Relaxed structures: La6CO5

One point defect at a time was put into La6CO5: O vacancy (site 3 of 3); La vacancy (site 2 of 2); O interstitial. The perfect cell has 36 atoms. Its lattice was held, and the atoms relaxed.

A neutral O vacancy (site 3 of 3) in La6CO5 (C2/m), 36-atom cell, relaxed in r2SCAN:
35
Lattice="1.0495 -5.5322 6.0216 1.0495 5.5322 6.0216 -8.5183 0 6.0313" pbc="T T T"
O -1.082 -1.76 3.011
O -4.242 0.005 3.022
O -1.081 1.761 3.016
La -3.202 -1.833 4.521
La -0.013 0 4.518
La -3.209 1.837 4.525
La -0.067 -3.688 4.557
La -6.359 -0.042 4.562
O -2.14 -3.686 6.025
O -5.317 -1.863 6.05
O 1.038 -1.863 6
C -2.14 0.006 6.025
O -5.317 1.859 6.045
O 1.038 1.859 6.004
O -2.14 3.669 6.025
C 1.045 5.519 6.03
La -4.213 -3.688 7.492
La -7.486 -1.797 7.5
La -1.077 -1.833 7.529
La -4.267 0 7.532
La -1.071 1.837 7.525
La -1.084 5.525 7.523
O -3.198 -1.76 9.038
O -6.399 0.015 9.04
O -0.038 0.005 9.028
O -3.199 1.761 9.034
La 1.049 -1.828 10.523
La -2.146 -0.007 10.548
La -5.312 -1.797 10.581
La -5.335 1.846 10.555
C -4.275 -0.014 12.042
La -6.413 -3.686 13.547
La -6.439 -0.042 13.519
La -3.23 -1.828 13.57
O -5.349 -1.772 15.062

A neutral O vacancy (site 3 of 3) in La6CO5 (C2/m), 36-atom cell, relaxed in PBEsol:
35
Lattice="1.0386 -5.475 5.9564 1.0386 5.475 5.9564 -8.4286 0 5.9657" pbc="T T T"
O -1.064 -1.747 2.984
O -1.066 1.742 2.981
La -0.072 -3.646 4.513
La -6.279 -0.044 4.51
La -0.004 0.001 4.467
O 1.037 -1.835 5.947
O 1.03 1.841 5.946
O -2.117 -3.645 5.959
C -2.117 0.003 5.959
O -2.117 3.632 5.959
La -4.162 -3.646 7.406
La -7.407 -1.783 7.424
La -1.059 1.826 7.449
La -1.079 5.465 7.45
La -1.064 -1.819 7.455
La -4.23 0.001 7.452
La -4.229 3.655 7.468
O -3.167 -5.466 8.939
O -3.171 -1.747 8.935
O -6.331 0.009 8.942
O -0.029 0.009 8.936
O -3.168 1.742 8.938
La -2.136 -3.649 10.426
La 1.033 -1.82 10.407
La -2.116 -0.01 10.426
La -5.287 1.833 10.431
La -2.132 3.656 10.42
La -5.256 -1.783 10.46
O -4.226 -3.634 11.929
C -4.242 -0.02 11.907
O -4.233 3.64 11.928
C -7.382 5.455 11.934
La -6.338 -3.642 13.41
La -6.384 -0.044 13.375
O -5.293 -1.744 14.899

A neutral La vacancy (site 2 of 2) in La6CO5 (C2/m), 36-atom cell, relaxed in r2SCAN:
35
Lattice="1.0495 -5.5322 6.0216 1.0495 5.5322 6.0216 -8.5183 0 6.0313" pbc="T T T"
O -1.023 -1.714 3
La -0.022 0.066 4.441
La -3.197 -1.831 4.513
La -6.403 0.04 4.614
O 0.954 -1.677 5.871
O -2.097 -3.677 6.037
O -5.364 -1.833 6.046
C -2.132 -0.011 6.033
O -5.158 1.854 6.03
La -4.271 -3.684 7.538
La -7.478 -1.81 7.524
La -1.032 -1.841 7.475
La -4.287 0.005 7.542
La -1.083 1.84 7.528
La -4.292 3.698 7.571
O -3.225 -5.508 9.044
O -3.199 -1.766 9.043
O 0 -0.055 9.012
O -3.259 1.749 9.023
O -0.237 -3.76 9.093
O -6.292 -0.206 9.204
La 1.071 -1.88 10.451
La -2.15 0 10.547
La -5.334 1.813 10.528
La 1.05 1.817 10.547
La -2.166 -3.684 10.556
La -5.346 -1.89 10.663
C 1.992 -0.175 11.9
O -1.091 -1.85 12.029
O -7.443 1.853 12.009
C -4.29 0.003 12.066
La -0.007 0.001 13.51
La -6.395 -0.004 13.553
O -5.269 -1.643 15.147
O -5.351 1.787 15.098

A neutral La vacancy (site 2 of 2) in La6CO5 (C2/m), 36-atom cell, relaxed in PBEsol:
35
Lattice="1.0386 -5.475 5.9564 1.0386 5.475 5.9564 -8.4286 0 5.9657" pbc="T T T"
O -1.02 -1.706 2.968
O -1.261 1.75 3.035
La -0.017 0.065 4.389
La -3.168 -1.815 4.461
La -6.325 0.04 4.556
O 0.949 -1.663 5.816
O -2.08 -3.636 5.965
C -2.109 -0.01 5.966
O -5.107 1.838 5.977
La -7.391 -1.797 7.447
La -1.022 -1.827 7.403
La -1.068 1.828 7.445
La -4.222 -3.64 7.463
La -4.249 0.006 7.464
La -4.242 3.653 7.49
O -3.188 -5.456 8.945
O -3.168 -1.743 8.944
O 0 -0.038 8.915
O -3.213 1.732 8.928
O -6.226 -0.191 9.107
La 1.051 -1.867 10.334
La -2.148 -3.64 10.435
La -2.118 -0.004 10.428
La -5.284 1.801 10.408
La 1.039 1.809 10.432
La -5.287 -1.878 10.539
C 1.972 -0.174 11.77
O -1.079 -1.833 11.904
C -4.244 0.004 11.932
O -7.365 1.835 11.886
O -4.266 3.656 11.932
La -6.335 -0.009 13.409
La -0.018 0.002 13.37
O -5.301 1.763 14.927
O -5.218 -1.629 14.98

A neutral O interstitial in La6CO5 (C2/m), 36-atom cell, relaxed in r2SCAN:
37
Lattice="1.0495 -5.5322 6.0216 1.0495 5.5322 6.0216 -8.5183 0 6.0313" pbc="T T T"
O -0.886 -1.528 2.928
O -1.076 1.772 3.001
La 0.024 -3.674 4.496
La 0.01 0.018 4.533
La -3.207 1.834 4.529
La 0.027 3.674 4.528
O 1.05 -1.863 6.034
C -8.498 0.009 6.029
C -2.147 0.004 6.015
O 1.042 1.854 6.065
O -2.177 -3.687 6.375
La -7.439 -1.837 7.531
La -1.089 -1.841 7.527
La -4.289 -0.016 7.514
La -7.455 1.83 7.526
La -1.074 1.86 7.511
La -1.061 5.517 7.525
O -3.556 1.761 8.934
O -3.198 -5.516 9.031
O -3.193 -1.763 9.035
O 0.138 -0.305 8.953
O -6.401 0.02 9.025
O -1.079 1.858 9.788
La -5.335 -1.827 10.539
La -2.148 -0.006 10.536
La -2.181 3.698 10.534
La -5.339 5.528 10.543
La -5.363 1.84 10.558
O -1.093 -1.853 12.031
C -4.275 0.001 12.038
O -4.27 3.668 12.022
O -4.284 -3.674 12.059
La -6.399 0.01 13.545
La -3.231 -1.825 13.551
La -3.258 1.841 13.574
O -5.347 -1.77 15.043
O -5.369 1.761 15.084

A neutral O interstitial in La6CO5 (C2/m), 36-atom cell, relaxed in PBEsol:
37
Lattice="1.0386 -5.475 5.9564 1.0386 5.475 5.9564 -8.4286 0 5.9657" pbc="T T T"
O -0.884 -1.52 2.895
O -1.063 1.748 2.97
La 0.027 -3.632 4.451
La 0.016 0.015 4.48
La 0.022 3.631 4.473
C -2.124 0.004 5.949
O -2.12 3.639 5.947
O 1.041 -1.841 5.971
C -8.407 0.004 5.968
O 1.036 1.837 6.002
O -2.154 -3.647 6.287
La -1.074 -1.827 7.45
La -4.25 -0.015 7.436
La -1.06 1.844 7.426
La -1.057 5.462 7.446
La -4.256 -3.648 7.471
La -7.358 -1.822 7.455
La -7.372 1.818 7.452
O -3.5 1.74 8.841
O -3.166 -5.456 8.929
O -3.168 -1.746 8.933
O 0.13 -0.283 8.861
O -6.332 0.016 8.93
O -1.065 1.843 9.681
La -2.138 -3.652 10.429
La -5.282 -1.816 10.422
La -2.122 -0.011 10.418
La -5.309 1.826 10.438
La -2.166 3.661 10.418
La -5.274 5.47 10.426
O -4.238 -3.634 11.926
C -4.233 -0.001 11.908
O -4.23 3.627 11.895
La -3.194 -1.813 13.409
La -6.338 0.008 13.403
O -5.291 -1.748 14.885
O -5.309 1.74 14.918
